Relaxed point defects in Y4CoGa12 (Im-3m)

Each is one defect in a periodic cell, named by the atoms that it adds and removes. Nearby atoms may have rearranged, and its site needn't be the most stable one. Unless it was free, the lattice is the bulk crystal's, which may come from another functional.

One interstitial Ne atom (Co4Ga48NeY16), relaxed in r2SCAN with the lattice free:
69
Lattice="0 -8.6132 -8.542 8.5873 0.0004 8.542 -17.1747 -17.2264 -17.0841" pbc="T T T"
Ga -12.889 -23.869 -21.221
Y -14.968 -19.369 -19.202
Y -10.81 -19.369 -19.202
Ga -12.889 -21.698 -19.051
Ga -10.633 -21.564 -17.073
Ga -12.889 -20.168 -17.074
Ga -12.889 -17.775 -17.072
Y -6.489 -19.293 -14.966
Y -6.547 -15.116 -14.992
Ga -8.596 -21.481 -14.944
Y -10.81 -19.369 -14.946
Y -6.401 -23.535 -14.819
Ga -8.662 -17.198 -14.67
Ga -12.889 -17.132 -14.52
Ga -6.743 -21.459 -12.769
Ga -8.595 -19.327 -12.803
Ga -10.707 -17.185 -12.794
Ga -6.483 -17.185 -12.81
Ga -8.595 -15.034 -12.803
Ga -4.302 -17.132 -11.082
Ga -8.529 -17.198 -10.935
Y -6.4 -14.921 -10.786
Ga -8.596 -12.868 -10.661
Y -10.643 -15.116 -10.613
Ga -4.302 -12.732 -10.361
Ga -6.644 -17.034 -8.533
Ga -1.959 -17.034 -8.533
Ne -4.302 -15.052 -8.529
Ga -8.449 -14.784 -8.531
Ga -0.154 -14.784 -8.531
Ga -6.386 -12.857 -8.531
Ga -2.217 -12.857 -8.531
Ga -8.575 -11.044 -8.531
Ga -0.028 -11.044 -8.531
Ga -4.302 -10.701 -8.531
Co -8.301 -8.635 -8.531
Co -0.302 -8.635 -8.531
Ga -4.302 -12.733 -6.702
Ga -0.007 -12.868 -6.402
Y -2.114 -10.679 -6.424
Y -2.056 -6.503 -6.45
Y -2.202 -14.922 -6.277
Ga -4.302 -8.566 -6.344
Ga 0.059 -8.585 -6.128
Ga -4.302 -6.644 -4.384
Co -4.302 -12.847 -4.307
Ga 1.844 -12.846 -4.294
Ga -0.008 -10.714 -4.26
Ga -4.302 -10.457 -4.344
Ga -2.12 -8.571 -4.268
Ga 2.104 -8.571 -4.252
Ga -0.008 -6.42 -4.261
Ga -1.86 -12.846 -4.227
Co 4.286 -12.849 -4.213
Ga 4.286 -10.459 -4.178
Ga -0.075 -8.585 -2.393
Ga 4.286 -8.566 -2.176
Y -2.203 -6.308 -2.244
Y 2.098 -10.679 -2.097
Y 6.473 -10.679 -2.097
Y 2.04 -6.503 -2.071
Ga -0.007 -4.255 -2.119
Ga 2.63 -8.584 0.011
Ga 5.942 -8.584 0.011
Ga 4.286 -6.378 0.011
Ga 2.03 -4.338 0.011
Ga 4.286 -4.471 1.988
Y 2.206 -2.142 2.138
Ga 6.728 -4.232 4.248
